Relaxed structures from a DFT study of these cases:
- a 2-atom Rh cluster on Si0.5Ge0.5(100)-(2×1), with one H on each dimer atom
- a single Rh adatom on Si0.5Ge0.5(100)-(2×1), with one H on each dimer atom
- a 3-atom Rh cluster on Si0.5Ge0.5(100)-(2×1), with one H on each dimer atom

They can include metastable forms and reference structures, such as a clean host or a free molecule. Learned potentials proposed many of the starting structures, and made any amorphous part.

A slab (Ge28H24Rh3Si28, net moment 1 μB), relaxed in rev-vdW-DF2 with the first 32 atoms held:
83
Lattice="11.0667 0 0 0 11.0667 0 0 0 29.1" pbc="T T F"
H 3.598 0.842 2.015
H 9.121 0.841 2.006
H 4.704 1.916 2.021
H 10.257 1.954 2.036
H 0.807 3.582 2.037
H 6.372 3.599 2.017
H 1.93 4.685 2.029
H 7.483 4.721 2.046
H 9.133 6.326 2.044
H 3.584 6.371 2
H 4.724 7.488 2.036
H 10.237 7.505 2.044
H 0.831 9.102 2.049
H 6.342 9.119 2.042
H 1.928 10.234 2.017
H 7.467 10.225 2.018
Ge 2.767 0 2.959
Ge 8.3 0 2.959
Si 0 2.767 2.959
Ge 5.533 2.767 2.959
Ge 2.767 5.533 2.959
Si 8.3 5.533 2.959
Si 0 8.3 2.959
Si 5.533 8.3 2.959
Si 1.383 1.383 4.343
Ge 6.917 1.383 4.343
Si 4.15 4.15 4.343
Ge 9.683 4.15 4.343
Si 1.383 6.917 4.343
Si 6.917 6.917 4.343
Ge 4.15 9.683 4.343
Ge 9.683 9.683 4.343
Si 2.73 2.785 5.696
Si 0.073 5.511 5.71
Ge 5.541 5.523 5.75
Si 8.228 8.328 5.683
Si 5.557 11.047 5.731
Ge 0.029 0.037 5.813
Ge 8.304 2.746 5.801
Ge 2.753 8.283 5.785
Ge 9.559 6.829 6.951
Ge 4.134 1.36 7.052
Si 1.371 4.114 7.148
Si 6.899 4.132 7.134
Si 9.677 1.394 7.222
Si 1.43 9.7 7.173
Ge 6.924 9.694 7.209
Ge 4.162 6.913 7.265
Ge 10.976 8.212 8.343
Si 8.254 5.508 8.422
Ge 5.502 2.755 8.496
Si 11 2.818 8.536
Si 2.852 0.026 8.556
Ge 8.373 0.001 8.707
Ge 2.733 5.458 8.662
Si 5.577 8.294 8.656
Si 1.169 1.228 9.724
Rh 1.014 9.808 9.751
Ge 9.657 4.274 9.929
Si 7.021 6.856 9.867
Ge 6.885 1.451 10.033
Ge 1.295 6.95 10.003
Ge 4.216 4.09 10.098
Si 9.72 9.819 10.266
Si 4.626 9.431 10.487
Rh 3.064 0.145 10.881
Si 6.094 5.143 11.186
Si 10.51 6.091 11.249
Ge 8.776 7.813 11.217
Ge 7.807 3.368 11.266
Ge 2.563 8.62 11.343
Si 5.368 0.312 11.473
Ge 3.321 2.459 11.748
Si 0.153 10.904 11.732
Rh 0.99 2.052 11.812
H 1.605 3.608 12.081
H 5.758 5.595 12.579
H 10.852 5.677 12.65
H 8.23 3.03 12.725
H 8.254 8.06 12.66
H 5.827 0.278 12.899
H 2.288 8.441 12.858
H 0.221 10.071 12.993
